Relaxed structures from a DFT study of an O vacancy holding one H in amorphous In-Zn oxide (In:Zn = 1:1)

They can include metastable forms and reference structures, such as a clean host or a free molecule. Learned potentials proposed many of the starting structures, and made any amorphous part.

A periodic cell (HIn36O89Zn36, charge +1), relaxed in r2SCAN:
162
Lattice="12.7925 0 0 0 12.7925 0 0 0 12.7925" pbc="T T T"
Zn 9.097 9.694 0.118
O 2.928 3.966 0.327
O 8.483 5.894 0.448
In 12.545 0.929 0.599
O 1.804 1.373 0.643
Zn 4.793 3.345 0.649
O 11.344 6.401 0.663
In 6.607 6.81 0.653
O 11.903 3.082 0.842
In 0.137 8.083 0.792
O 7.364 8.864 0.821
O 8.624 2.642 0.885
In 5.739 12.59 0.935
O 3.756 12.02 1.031
O 10.564 0.661 1.223
O 1.406 6.516 1.183
O 7.722 0.003 1.341
O 1.408 10.18 1.283
Zn 12.463 4.974 1.426
In 3.39 9.862 1.935
O 9.533 10.133 1.934
Zn 9.713 6.122 1.992
Zn 7.388 1.858 2.23
In 10.332 2.671 2.227
Zn 2.294 3.492 2.175
In 2.479 0.215 2.354
O 5.836 3.078 2.378
O 0.434 12.639 2.43
In 9.523 12.145 2.505
O 5.964 6.732 2.608
O 12.243 8.685 2.597
O 0.771 4.489 2.897
In 7.647 9.4 2.88
O 5.43 9.879 2.914
O 10.226 4.61 3.041
Zn 2.112 6.305 2.993
O 8.958 7.585 2.99
In 0.235 10.564 3.01
Zn 10.468 8.801 3.093
O 5.736 0.191 3.234
O 2.863 1.988 3.329
O 3.476 4.798 3.335
O 3.051 8.112 3.314
O 8.843 1.293 3.437
In 5.583 4.943 3.501
O 2.946 11.407 3.729
O 11.25 11.658 3.818
In 4.834 1.924 4.003
O 11.553 2.158 4
Zn 12.425 0.468 4.113
In 5.053 8.106 4.098
O 8.341 11.194 4.065
Zn 4.865 11.313 4.218
Zn 12.741 3.691 4.435
Zn 7.22 12.665 4.551
O 7.14 8.5 4.843
Zn 9.922 5.08 4.934
O 0.843 9.768 4.889
Zn 9.832 1.786 4.996
Zn 8.925 7.374 4.974
O 5.649 3.548 5.089
O 1.605 6.311 5.136
O 10.268 8.993 5.069
O 4.893 6.3 5.193
In 3.085 4.797 5.41
In 10.046 11.097 5.442
O 0.907 0.133 5.629
In 2.219 8.225 5.569
O 4.094 0.856 5.655
O 1.521 3.375 5.702
O 3.9 9.5 5.692
Zn 2.296 1.571 5.76
O 9.082 3.42 5.791
In 2.257 11.238 5.801
O 6.002 11.388 5.799
O 11.669 4.541 5.904
Zn 12.064 9.1 5.905
O 7.291 0.998 6.137
O 10.328 0.435 6.311
In 7.107 3.082 6.527
Zn 0.233 5.834 6.496
In 7.103 9.749 6.506
H 7.879 5.556 6.844
O 11.621 10.825 6.932
Zn 12.212 0.142 7.023
O 12.333 7.556 7.017
O 8.645 11.006 7.053
In 5.413 0.145 7.151
In 5.294 6.413 7.209
In 10.579 3.316 7.359
O 3.833 4.695 7.355
O 7.177 5.142 7.393
O 1.761 9.851 7.409
O 3.261 7.41 7.481
Zn 0.929 3.192 7.633
In 8.624 0.286 7.665
O 5.989 8.463 7.722
O 3.72 11.71 7.723
O 2.37 1.835 7.82
In 3.839 9.465 7.915
O 5.794 2.284 8.018
In 10.608 7.036 7.982
O 12.139 2.11 8.076
O 10.018 5.095 8.246
O 0.976 5.082 8.309
O 9.4 8.649 8.251
Zn 10.174 10.471 8.326
O 8.893 2.417 8.449
Zn 0.253 10.445 8.392
In 3.917 2.956 8.574
O 0.546 12.41 8.643
O 6.802 12.644 8.855
In 2.898 5.954 8.988
In 2.583 0.078 9.074
O 5.145 6.197 9.322
In 8.333 4.76 9.37
O 9.684 12.309 9.388
O 11.623 10.214 9.683
In 6.189 7.955 9.846
O 4.302 9.236 9.94
In 12.6 0.984 10.019
O 4.239 1.177 9.999
Zn 0.071 5.583 9.952
O 11.432 6.825 10.034
Zn 9.513 1.542 10.079
In 6.268 1.64 10.088
Zn 8.932 8.552 10.088
O 3.501 4.167 10.222
O 8.116 6.687 10.23
O 6.861 3.703 10.457
O 7.357 9.585 10.512
O 1.675 1.645 10.601
In 7.694 11.659 10.581
Zn 11.858 8.61 10.686
Zn 5.251 4.976 10.869
O 2.354 6.718 10.878
Zn 10.909 11.494 11.009
O 2.572 11.763 11.005
O 11.085 1.802 11.093
O 7.945 1.034 11.154
O 9.677 4.375 11.196
Zn 4.17 10.747 11.199
Zn 2.027 3.362 11.373
O 0.393 4.479 11.455
Zn 3.562 8.037 11.496
In 9.98 6.422 11.747
O 10.052 8.526 11.696
Zn 11.425 3.586 11.795
O 5.539 7.507 11.813
O 0.504 9.019 11.815
O 12.542 12.28 11.789
O 5.913 11.463 11.881
In 3.211 0.771 12.001
O 9.274 11.445 12.009
Zn 1.122 10.837 12.152
In 7.875 4.007 12.394
Zn 6.031 9.512 12.419
Zn 2.115 5.646 12.457
O 5.066 1.563 12.674
O 5.905 4.815 12.726
Zn 8.995 0.672 12.772
O 3.994 9.424 12.766

A periodic cell (HIn36O89Zn36, charge +1), relaxed in HSE06:
162
Lattice="12.7925 0 0 0 12.7925 0 0 0 12.7925" pbc="T T T"
Zn 9.055 9.696 0.109
O 2.927 3.944 0.311
O 8.484 5.894 0.443
In 12.535 0.896 0.63
O 1.788 1.3 0.643
Zn 4.798 3.339 0.645
In 6.596 6.784 0.61
O 11.384 6.398 0.693
O 11.868 3.02 0.846
In 0.158 8.054 0.818
O 7.325 8.84 0.816
O 8.603 2.637 0.871
In 5.716 12.56 0.953
O 3.767 11.946 1.1
O 10.541 0.615 1.2
O 1.66 6.733 1.152
O 1.425 10.213 1.315
O 7.691 12.787 1.357
Zn 12.182 4.874 1.655
In 3.394 9.846 1.913
O 9.49 10.154 1.921
Zn 9.65 6.145 2.011
Zn 7.367 1.846 2.221
In 10.297 2.604 2.213
Zn 2.289 3.484 2.155
In 2.476 0.188 2.358
O 5.829 3.073 2.377
In 9.513 12.147 2.518
O 0.429 12.631 2.453
O 5.982 6.664 2.568
O 12.226 8.722 2.571
O 0.788 4.529 2.88
O 10.375 4.616 2.94
In 7.648 9.422 2.863
O 5.432 9.863 2.911
Zn 2.143 6.285 2.961
O 8.951 7.631 2.971
In 0.249 10.562 3.025
Zn 10.461 8.85 3.091
O 5.72 0.187 3.255
O 2.88 1.974 3.282
O 3.111 8.125 3.346
O 8.875 1.327 3.403
O 3.488 4.782 3.354
In 5.588 4.907 3.501
O 2.904 11.426 3.775
O 11.242 11.644 3.817
In 4.823 1.919 4.001
O 11.565 2.159 3.981
In 5.126 8.049 4.014
Zn 12.417 0.456 4.127
O 8.348 11.205 4.068
Zn 4.812 11.265 4.242
Zn 12.779 3.673 4.442
Zn 7.175 12.627 4.567
O 7.136 8.52 4.821
Zn 9.983 5.076 4.914
O 0.845 9.725 4.892
Zn 9.847 1.768 4.995
Zn 8.943 7.375 4.955
O 5.711 3.522 5.061
O 1.624 6.321 5.13
O 10.282 9.003 5.065
O 4.927 6.307 5.17
In 3.077 4.806 5.405
In 10.053 11.086 5.449
In 2.298 8.223 5.474
O 0.895 0.131 5.654
O 4.112 0.92 5.689
O 1.546 3.369 5.701
O 3.856 9.59 5.729
Zn 2.295 1.553 5.814
O 9.118 3.413 5.775
In 2.193 11.213 5.816
O 5.987 11.391 5.8
O 11.703 4.534 5.911
Zn 12.068 9.088 5.933
O 7.309 0.987 6.134
O 10.327 0.407 6.298
In 7.145 3.07 6.507
Zn 0.251 5.857 6.502
In 7.074 9.755 6.485
H 7.891 5.542 6.821
O 11.616 10.821 6.945
Zn 12.205 0.164 7.05
O 12.319 7.547 7.044
O 8.634 10.976 7.038
In 5.412 0.146 7.147
In 5.315 6.439 7.177
O 3.86 4.705 7.317
In 10.577 3.339 7.368
O 7.189 5.138 7.367
O 3.281 7.429 7.439
O 1.743 9.919 7.463
In 8.628 0.26 7.646
Zn 0.927 3.228 7.641
O 5.993 8.473 7.709
O 3.752 11.744 7.787
O 2.373 1.87 7.852
In 3.792 9.489 7.918
O 5.814 2.296 7.989
O 12.136 2.137 8.064
In 10.66 7.032 8.076
O 9.996 5.113 8.24
O 1.008 5.115 8.314
O 9.439 8.623 8.308
Zn 10.167 10.453 8.329
O 8.904 2.383 8.407
Zn 0.234 10.497 8.436
In 3.948 2.973 8.539
O 0.555 12.456 8.669
O 6.804 12.641 8.837
In 2.935 5.965 8.939
In 2.604 0.111 9.092
O 5.149 6.207 9.278
In 8.322 4.815 9.363
O 9.656 12.297 9.375
O 11.606 10.236 9.712
In 6.135 7.971 9.834
O 4.255 9.21 9.93
In 12.625 1.017 10.036
O 4.272 1.23 10.008
In 6.304 1.658 10.014
Zn 0.243 5.725 10.029
Zn 9.506 1.52 10.053
O 11.478 6.832 10.094
Zn 8.88 8.518 10.117
O 3.542 4.185 10.175
O 8.057 6.687 10.245
O 6.901 3.707 10.43
O 7.312 9.578 10.509
O 1.699 1.648 10.607
In 7.645 11.654 10.574
Zn 11.819 8.652 10.736
Zn 5.279 4.993 10.846
O 2.263 6.671 10.818
O 11.086 1.833 11.036
Zn 10.876 11.533 11.005
O 2.577 11.788 11.023
O 7.926 1.028 11.131
O 9.7 4.408 11.205
Zn 4.138 10.72 11.202
Zn 2.086 3.383 11.313
O 0.437 4.478 11.462
Zn 3.494 7.987 11.491
O 10.017 8.5 11.718
Zn 11.469 3.587 11.788
In 10.028 6.414 11.787
O 5.488 7.445 11.788
O 12.519 12.302 11.793
O 0.469 9.038 11.866
O 5.888 11.444 11.891
In 3.205 0.78 12.005
O 9.225 11.435 11.982
Zn 1.099 10.855 12.182
In 7.906 4.008 12.369
Zn 5.995 9.485 12.411
Zn 1.984 5.602 12.49
O 5.939 4.781 12.7
O 3.973 9.382 12.749
Zn 8.944 0.64 12.77
O 5.007 1.52 12.757

A periodic cell (HIn36O89Zn36, charge +1), relaxed in r2SCAN:
162
Lattice="12.7925 0 0 0 12.7925 0 0 0 12.7925" pbc="T T T"
Zn 9.075 9.671 0.107
O 2.942 3.937 0.33
O 8.489 5.876 0.43
In 12.54 0.917 0.575
O 1.797 1.352 0.627
O 11.376 6.393 0.647
Zn 4.805 3.322 0.653
In 6.595 6.788 0.654
O 11.877 3.048 0.834
In 0.17 8.057 0.82
O 7.349 8.847 0.813
O 8.614 2.634 0.884
In 5.741 12.577 0.936
O 3.758 12.032 1.017
O 10.56 0.62 1.201
O 1.657 6.711 1.169
O 1.406 10.202 1.295
O 7.726 12.776 1.334
Zn 12.235 4.899 1.601
O 9.519 10.123 1.924
Zn 9.69 6.154 1.964
In 3.374 9.837 1.967
Zn 7.372 1.835 2.227
In 10.318 2.613 2.216
Zn 2.304 3.515 2.178
In 2.471 0.211 2.345
O 5.832 3.06 2.384
O 0.422 12.651 2.43
In 9.521 12.13 2.505
O 5.995 6.722 2.626
O 12.243 8.687 2.606
O 0.783 4.541 2.882
O 10.392 4.633 2.926
In 7.64 9.402 2.877
O 5.45 9.871 2.924
Zn 2.146 6.32 2.998
O 8.953 7.595 2.972
In 0.229 10.576 3.009
Zn 10.466 8.808 3.088
O 5.764 0.196 3.243
O 2.853 1.99 3.313
O 3.486 4.801 3.342
O 8.87 1.308 3.412
O 3.088 8.129 3.373
In 5.591 4.929 3.506
O 2.971 11.406 3.707
O 11.245 11.668 3.829
In 4.817 1.906 4.009
O 11.568 2.179 4.001
Zn 12.431 0.481 4.115
In 5.089 8.095 4.132
O 8.346 11.208 4.069
Zn 4.885 11.306 4.231
Zn 0.008 3.687 4.443
Zn 7.223 12.67 4.593
Zn 10.003 5.07 4.841
O 7.174 8.505 4.864
O 0.879 9.791 4.873
Zn 9.828 1.78 4.993
Zn 8.944 7.355 4.954
O 5.612 3.528 5.095
O 1.636 6.315 5.134
O 10.284 8.992 5.069
O 4.939 6.285 5.217
In 3.133 4.82 5.427
In 10.04 11.096 5.449
O 0.917 0.135 5.625
O 4.069 0.793 5.641
In 2.249 8.234 5.583
O 1.553 3.393 5.715
O 3.928 9.541 5.699
Zn 2.298 1.579 5.782
O 9.126 3.445 5.755
In 2.302 11.256 5.795
O 6.032 11.406 5.817
O 11.701 4.549 5.917
Zn 12.097 9.135 5.853
O 7.326 1.05 6.148
O 10.344 0.469 6.337
In 7.099 3.152 6.548
Zn 0.284 5.833 6.502
In 7.11 9.748 6.537
O 11.625 10.827 6.925
Zn 12.225 0.116 7.009
O 12.435 7.6 6.979
O 8.649 11.031 7.062
In 5.417 0.158 7.167
H 9.219 5.433 7.195
In 5.457 6.31 7.229
In 10.604 3.287 7.315
O 3.863 4.678 7.37
O 3.304 7.408 7.445
O 1.78 9.865 7.401
O 7.139 5.029 7.486
In 8.628 0.318 7.685
Zn 0.966 3.233 7.667
O 6.007 8.449 7.745
O 2.378 1.838 7.829
O 3.744 11.706 7.752
In 3.858 9.448 7.913
O 5.785 2.211 8.036
O 9.829 5.293 7.961
O 12.164 2.165 8.103
In 10.779 7.21 8.062
O 0.995 5.124 8.322
O 9.415 8.684 8.265
Zn 10.178 10.521 8.338
Zn 0.268 10.438 8.385
O 8.945 2.51 8.47
In 3.938 2.944 8.588
O 0.534 12.412 8.633
In 2.954 5.963 8.947
O 6.827 12.631 8.877
In 2.573 0.067 9.078
In 8.168 4.772 9.321
O 5.133 6.19 9.362
O 9.742 12.354 9.376
O 11.635 10.191 9.672
In 6.124 7.962 9.882
In 12.588 0.99 10.006
O 4.217 1.144 10.022
O 11.487 6.805 10.036
O 4.243 9.197 9.958
Zn 9.518 1.594 10.095
Zn 0.304 5.747 10.074
Zn 8.882 8.528 10.082
In 6.233 1.601 10.152
O 3.502 4.154 10.228
O 8.099 6.669 10.256
O 6.814 3.653 10.506
O 7.329 9.569 10.513
O 1.664 1.628 10.599
In 7.674 11.638 10.592
O 2.246 6.669 10.837
Zn 11.828 8.635 10.755
Zn 5.22 4.959 10.911
Zn 10.907 11.505 10.986
O 2.554 11.744 11.005
O 11.098 1.813 11.111
O 9.675 4.369 11.103
O 7.963 1.018 11.151
Zn 4.142 10.718 11.203
Zn 2.047 3.335 11.371
O 0.431 4.482 11.494
Zn 3.459 8.001 11.53
In 9.976 6.391 11.72
O 10.029 8.493 11.683
Zn 11.461 3.606 11.776
O 5.471 7.488 11.846
O 0.514 9 11.833
O 12.534 12.265 11.775
O 5.893 11.435 11.888
In 3.213 0.745 12.006
O 9.269 11.408 11.98
Zn 1.119 10.829 12.16
In 7.887 3.989 12.371
Zn 2.035 5.594 12.507
Zn 5.964 9.486 12.467
O 5.099 1.551 12.642
Zn 8.996 0.645 12.763
O 5.917 4.805 12.751
O 3.94 9.41 12.78

A periodic cell (HIn36O89Zn36, charge +1), relaxed in HSE06:
162
Lattice="12.7925 0 0 0 12.7925 0 0 0 12.7925" pbc="T T T"
Zn 9.055 9.68 0.107
O 2.935 3.936 0.323
O 8.482 5.876 0.429
In 12.537 0.894 0.609
O 1.788 1.292 0.631
In 6.593 6.778 0.638
Zn 4.806 3.331 0.66
O 11.372 6.382 0.656
O 11.867 3.018 0.832
In 0.143 8.027 0.825
O 7.334 8.833 0.822
O 8.611 2.635 0.861
In 5.726 12.564 0.954
O 3.776 11.963 1.089
O 10.549 0.605 1.196
O 1.657 6.725 1.167
O 1.432 10.222 1.32
O 7.704 12.782 1.344
Zn 12.191 4.866 1.639
In 3.392 9.844 1.948
O 9.488 10.147 1.921
Zn 9.664 6.151 1.983
Zn 7.37 1.846 2.215
In 10.308 2.595 2.203
Zn 2.303 3.509 2.179
In 2.477 0.192 2.351
O 5.84 3.079 2.388
O 0.43 12.638 2.45
In 9.513 12.14 2.512
O 5.99 6.687 2.603
O 12.222 8.723 2.57
O 0.783 4.532 2.884
O 10.386 4.613 2.91
In 7.644 9.41 2.874
O 5.45 9.861 2.927
Zn 2.155 6.31 2.986
O 8.955 7.618 2.968
In 0.243 10.569 3.013
Zn 10.456 8.846 3.093
O 5.758 0.204 3.259
O 2.888 1.977 3.272
O 8.88 1.324 3.391
O 3.492 4.8 3.362
O 3.118 8.13 3.368
In 5.591 4.92 3.514
O 2.948 11.424 3.755
O 11.243 11.655 3.824
In 4.824 1.917 4.005
O 11.57 2.167 3.985
Zn 12.426 0.465 4.125
In 5.119 8.069 4.087
O 8.354 11.217 4.071
Zn 4.862 11.294 4.235
Zn 0.016 3.665 4.451
Zn 7.207 12.658 4.595
O 7.163 8.523 4.845
Zn 10.016 5.06 4.854
O 0.878 9.751 4.87
Zn 9.834 1.769 4.982
Zn 8.959 7.358 4.955
O 5.665 3.523 5.075
O 1.64 6.324 5.135
O 10.294 9.011 5.067
O 4.947 6.298 5.212
In 3.12 4.83 5.428
In 10.048 11.095 5.449
In 2.294 8.226 5.537
O 0.914 0.131 5.646
O 4.098 0.862 5.663
O 1.575 3.383 5.712
O 3.904 9.569 5.716
Zn 2.306 1.562 5.822
O 9.144 3.424 5.769
In 2.251 11.229 5.797
O 6.019 11.407 5.816
O 11.721 4.52 5.939
Zn 12.097 9.125 5.876
O 7.335 1.043 6.15
O 10.344 0.453 6.327
In 7.121 3.146 6.537
Zn 0.278 5.845 6.504
In 7.088 9.755 6.514
O 11.626 10.832 6.933
Zn 12.225 0.132 7.036
O 12.401 7.586 7
O 8.642 11.008 7.041
In 5.417 0.158 7.154
H 9.248 5.43 7.19
In 5.468 6.314 7.214
In 10.6 3.276 7.327
O 3.872 4.691 7.349
O 3.296 7.425 7.437
O 1.771 9.905 7.423
O 7.13 5.014 7.486
In 8.63 0.292 7.662
Zn 0.96 3.244 7.657
O 6.013 8.449 7.726
O 3.763 11.729 7.784
O 2.385 1.858 7.857
In 3.83 9.462 7.908
O 5.787 2.22 8.01
O 9.83 5.282 7.97
O 12.164 2.166 8.098
In 10.772 7.196 8.095
O 1.015 5.134 8.322
O 9.438 8.675 8.302
Zn 10.178 10.512 8.334
Zn 0.261 10.477 8.411
O 8.947 2.479 8.453
In 3.953 2.961 8.565
O 0.557 12.441 8.661
In 2.964 5.975 8.925
O 6.829 12.627 8.855
In 2.603 0.091 9.093
In 8.16 4.801 9.312
O 5.137 6.21 9.335
O 9.718 12.339 9.359
O 11.629 10.207 9.691
In 6.106 7.982 9.858
O 4.24 9.206 9.941
In 12.623 1.006 10.029
O 4.252 1.186 10.038
In 6.273 1.618 10.063
Zn 9.516 1.555 10.074
Zn 0.322 5.768 10.073
O 11.491 6.81 10.056
Zn 8.86 8.517 10.102
O 3.522 4.171 10.192
O 8.087 6.667 10.255
O 6.84 3.655 10.487
O 7.308 9.574 10.501
O 1.691 1.637 10.608
In 7.643 11.64 10.589
O 2.253 6.661 10.821
Zn 11.807 8.65 10.769
Zn 5.239 4.969 10.885
Zn 10.892 11.525 10.986
O 2.568 11.769 11.024
O 7.941 1.01 11.131
O 11.102 1.823 11.063
O 9.679 4.392 11.114
Zn 4.135 10.714 11.213
Zn 2.07 3.363 11.334
O 0.437 4.483 11.482
Zn 3.477 7.989 11.509
In 9.98 6.392 11.74
O 10.012 8.482 11.7
Zn 11.466 3.595 11.773
O 5.485 7.473 11.824
O 12.523 12.282 11.787
O 0.473 9.015 11.877
O 5.89 11.429 11.902
In 3.211 0.762 12.009
O 9.24 11.41 11.961
Zn 1.108 10.839 12.191
In 7.899 3.997 12.357
Zn 2.005 5.591 12.512
Zn 5.969 9.475 12.456
O 5.03 1.522 12.74
O 5.931 4.794 12.726
Zn 8.961 0.636 12.764
O 3.948 9.387 12.77

A periodic cell (HIn36O89Zn36, charge +1), relaxed in r2SCAN:
162
Lattice="12.7925 0 0 0 12.7925 0 0 0 12.7925" pbc="T T T"
Zn 9.116 9.688 0.113
O 2.922 3.98 0.319
O 8.483 5.91 0.42
In 12.552 0.943 0.602
Zn 4.795 3.357 0.647
O 11.339 6.399 0.616
O 1.808 1.405 0.662
In 6.617 6.82 0.658
O 11.9 3.091 0.824
In 0.122 8.071 0.769
O 7.384 8.874 0.832
O 8.618 2.652 0.868
In 5.744 12.6 0.923
O 3.757 12.034 1.012
O 10.568 0.674 1.21
O 1.396 6.505 1.168
O 7.728 0.006 1.326
O 1.428 10.165 1.268
Zn 12.492 4.978 1.363
In 3.408 9.864 1.943
O 9.566 10.136 1.925
Zn 9.723 6.134 1.96
Zn 7.39 1.861 2.215
In 10.327 2.688 2.211
Zn 2.284 3.474 2.159
In 2.49 0.212 2.354
O 5.837 3.071 2.387
O 0.443 12.635 2.418
In 9.534 12.152 2.483
O 6.001 6.715 2.621
O 12.273 8.67 2.597
O 0.762 4.484 2.873
In 7.674 9.411 2.882
O 5.451 9.859 2.928
O 10.181 4.619 3.036
Zn 2.109 6.276 2.977
O 8.992 7.592 3.001
In 0.253 10.564 2.981
Zn 10.496 8.817 3.091
O 5.741 0.183 3.221
O 2.848 1.987 3.341
O 3.472 4.799 3.315
O 3.087 8.083 3.325
O 8.844 1.291 3.416
In 5.576 4.926 3.494
O 2.966 11.386 3.695
O 11.264 11.653 3.811
In 4.824 1.896 4.005
O 11.555 2.15 3.972
O 8.346 11.212 4.041
Zn 12.431 0.462 4.105
In 5.109 8.082 4.102
Zn 4.884 11.309 4.218
Zn 12.742 3.674 4.407
Zn 7.231 12.686 4.546
Zn 9.915 5.065 4.936
O 7.187 8.509 4.855
O 0.916 9.782 4.856
Zn 9.821 1.798 4.972
Zn 8.959 7.398 4.985
O 5.535 3.544 5.107
O 1.621 6.29 5.137
O 10.347 9.035 5.067
O 4.91 6.297 5.212
In 3.146 4.783 5.407
In 10.028 11.132 5.429
In 2.293 8.204 5.492
O 0.912 0.127 5.622
O 4.044 0.758 5.611
Zn 2.288 1.579 5.739
O 1.525 3.396 5.707
O 3.907 9.537 5.704
O 9.078 3.422 5.764
H 11.484 7.182 5.815
In 2.314 11.257 5.812
O 6.024 11.392 5.798
O 11.672 4.505 5.895
Zn 12.153 9.317 5.897
O 7.262 1.048 6.11
O 10.317 0.452 6.296
In 7.07 3.152 6.54
Zn 0.344 5.664 6.491
In 7.095 9.744 6.534
O 12.023 7.388 6.607
Zn 12.22 0.175 7.018
O 11.626 10.887 6.95
O 8.639 11.026 7.033
In 5.393 0.144 7.136
In 5.42 6.289 7.235
In 10.553 3.273 7.336
O 3.812 4.696 7.378
O 1.703 9.83 7.407
O 7.085 5.012 7.49
O 3.236 7.404 7.452
In 8.587 0.304 7.641
Zn 0.934 3.156 7.642
O 5.986 8.431 7.713
O 3.693 11.691 7.719
O 2.383 1.826 7.81
In 3.809 9.423 7.918
O 5.736 2.211 8.001
In 10.345 6.944 7.951
O 12.135 2.094 8.069
O 9.397 8.704 8.222
O 0.966 5.085 8.298
Zn 10.169 10.528 8.331
O 8.869 2.375 8.426
O 10.097 4.984 8.377
Zn 0.272 10.499 8.445
In 3.909 2.963 8.592
O 0.555 12.437 8.653
O 6.786 12.623 8.844
In 2.905 5.981 8.986
In 2.591 0.081 9.085
In 8.217 4.749 9.256
O 5.105 6.227 9.365
O 9.663 12.306 9.374
O 11.617 10.242 9.688
In 6.196 7.967 9.829
Zn 12.756 5.542 9.901
O 11.415 6.881 9.898
O 4.306 9.254 9.939
In 12.595 0.993 10.033
O 4.221 1.172 10.031
Zn 9.498 1.548 10.062
In 6.255 1.623 10.072
O 8.162 6.704 10.134
Zn 8.942 8.599 10.072
O 3.471 4.177 10.226
O 6.824 3.68 10.47
O 7.36 9.599 10.498
O 1.663 1.661 10.61
In 7.702 11.668 10.571
Zn 11.852 8.611 10.652
Zn 5.234 4.965 10.868
O 2.384 6.746 10.886
Zn 10.912 11.51 11.027
O 2.568 11.767 11.013
O 7.936 1.029 11.144
O 11.059 1.784 11.094
O 9.651 4.37 11.183
Zn 4.174 10.759 11.208
Zn 1.989 3.39 11.369
O 0.339 4.479 11.411
Zn 3.606 8.049 11.497
In 9.953 6.412 11.682
O 10.053 8.516 11.676
Zn 11.379 3.58 11.782
O 5.586 7.547 11.814
O 0.473 9.031 11.805
O 12.551 12.29 11.798
O 5.921 11.47 11.876
In 3.203 0.787 12.011
O 9.277 11.444 12.009
Zn 1.129 10.836 12.151
In 7.867 4.014 12.368
Zn 2.176 5.677 12.449
Zn 6.059 9.527 12.415
O 5.061 1.577 12.689
O 5.896 4.835 12.729
Zn 8.996 0.69 12.759
O 4.018 9.432 12.778

A periodic cell (HIn36O89Zn36, charge +1), relaxed in HSE06:
162
Lattice="12.7925 0 0 0 12.7925 0 0 0 12.7925" pbc="T T T"
Zn 9.061 9.693 0.103
O 2.941 3.948 0.307
O 8.488 5.908 0.424
In 12.546 0.904 0.626
O 1.798 1.317 0.642
Zn 4.816 3.342 0.633
In 6.607 6.786 0.598
O 11.396 6.41 0.671
O 8.601 2.641 0.847
O 11.884 3.015 0.84
In 0.162 8.05 0.815
O 7.334 8.85 0.811
In 5.724 12.565 0.937
O 1.69 6.755 1.138
O 3.768 11.963 1.068
O 10.546 0.617 1.18
O 1.434 10.218 1.304
O 7.698 12.786 1.342
Zn 12.173 4.876 1.643
In 3.399 9.858 1.922
O 9.515 10.161 1.908
Zn 9.655 6.157 1.99
Zn 2.287 3.478 2.14
Zn 7.372 1.849 2.197
In 10.296 2.606 2.191
In 2.484 0.188 2.35
O 5.832 3.059 2.376
O 0.435 12.638 2.444
In 9.525 12.154 2.498
O 6.016 6.638 2.562
O 12.256 8.717 2.582
O 0.788 4.538 2.865
O 10.378 4.618 2.91
Zn 2.148 6.274 2.943
In 7.666 9.438 2.852
O 5.449 9.85 2.913
O 8.967 7.65 2.954
In 0.267 10.572 3.008
Zn 10.483 8.864 3.083
O 5.72 0.176 3.237
O 2.864 1.976 3.285
O 3.485 4.789 3.33
O 3.147 8.111 3.348
O 8.879 1.327 3.378
In 5.583 4.886 3.485
O 2.92 11.402 3.733
O 11.252 11.64 3.815
In 4.81 1.893 3.993
O 11.567 2.153 3.961
In 5.176 8.016 3.989
O 8.348 11.219 4.045
Zn 12.42 0.453 4.122
Zn 4.827 11.267 4.232
Zn 12.777 3.659 4.417
Zn 7.181 12.647 4.558
O 7.168 8.519 4.819
Zn 9.976 5.067 4.902
Zn 8.952 7.378 4.931
O 0.912 9.746 4.87
Zn 9.835 1.775 4.976
O 5.609 3.515 5.067
O 1.638 6.32 5.139
O 10.345 9.034 5.058
O 4.931 6.303 5.172
In 3.129 4.808 5.393
In 2.362 8.215 5.435
In 10.027 11.109 5.438
O 0.902 0.128 5.648
O 4.061 0.833 5.641
O 1.548 3.402 5.704
O 9.119 3.418 5.739
Zn 2.283 1.572 5.796
O 3.85 9.639 5.752
In 2.254 11.242 5.838
O 6 11.398 5.794
O 11.703 4.504 5.906
H 11.364 7.172 5.9
Zn 12.145 9.292 5.904
O 7.287 1.031 6.103
O 10.313 0.407 6.277
In 7.113 3.137 6.505
Zn 0.35 5.706 6.49
In 7.053 9.748 6.494
O 11.971 7.375 6.642
Zn 12.205 0.19 7.038
O 11.617 10.865 6.962
O 8.623 10.974 7.026
In 5.388 0.148 7.128
In 5.442 6.325 7.182
O 3.845 4.705 7.328
In 10.547 3.314 7.351
O 7.063 5.008 7.429
O 3.27 7.426 7.41
O 1.68 9.872 7.459
In 8.592 0.27 7.622
Zn 0.924 3.212 7.653
O 5.997 8.436 7.698
O 2.376 1.875 7.84
O 3.694 11.735 7.755
In 3.752 9.455 7.922
O 5.762 2.22 7.967
O 12.129 2.131 8.053
In 10.52 6.955 8.167
O 10.017 5.028 8.346
O 0.999 5.143 8.303
O 9.482 8.653 8.311
Zn 10.164 10.502 8.339
O 8.889 2.334 8.373
In 3.947 2.977 8.54
Zn 0.249 10.545 8.482
O 0.558 12.482 8.665
O 6.782 12.616 8.822
In 2.964 5.981 8.919
In 2.603 0.124 9.098
In 8.148 4.85 9.202
O 5.127 6.221 9.312
O 9.635 12.289 9.36
O 11.607 10.266 9.723
In 6.119 7.987 9.821
O 4.237 9.214 9.928
In 12.617 1.025 10.039
O 4.257 1.214 10.028
Zn 9.495 1.539 10.034
In 6.291 1.641 9.998
O 11.533 6.875 10.038
Zn 0.295 5.757 10.064
Zn 8.869 8.554 10.114
O 3.53 4.183 10.172
O 8.094 6.699 10.184
O 6.887 3.684 10.428
O 7.301 9.589 10.484
O 1.692 1.65 10.604
In 7.646 11.658 10.56
Zn 11.811 8.684 10.747
Zn 5.268 4.969 10.844
O 2.253 6.671 10.802
O 11.07 1.824 11.034
Zn 10.871 11.563 11.015
O 2.568 11.785 11.018
O 7.921 1.019 11.113
O 9.736 4.409 11.233
Zn 4.132 10.722 11.208
Zn 2.09 3.375 11.322
O 0.446 4.479 11.467
Zn 3.487 7.987 11.496
O 10.017 8.489 11.703
Zn 11.466 3.588 11.786
In 10.025 6.403 11.753
O 5.501 7.483 11.792
O 12.524 12.309 11.794
O 0.475 9.037 11.863
O 5.887 11.439 11.883
In 3.213 0.773 12.009
O 9.22 11.429 11.975
Zn 1.104 10.857 12.179
In 7.931 4.017 12.324
Zn 5.989 9.487 12.417
Zn 1.992 5.599 12.492
O 5.019 1.526 12.75
O 5.95 4.789 12.688
Zn 8.944 0.653 12.753
O 3.962 9.385 12.755
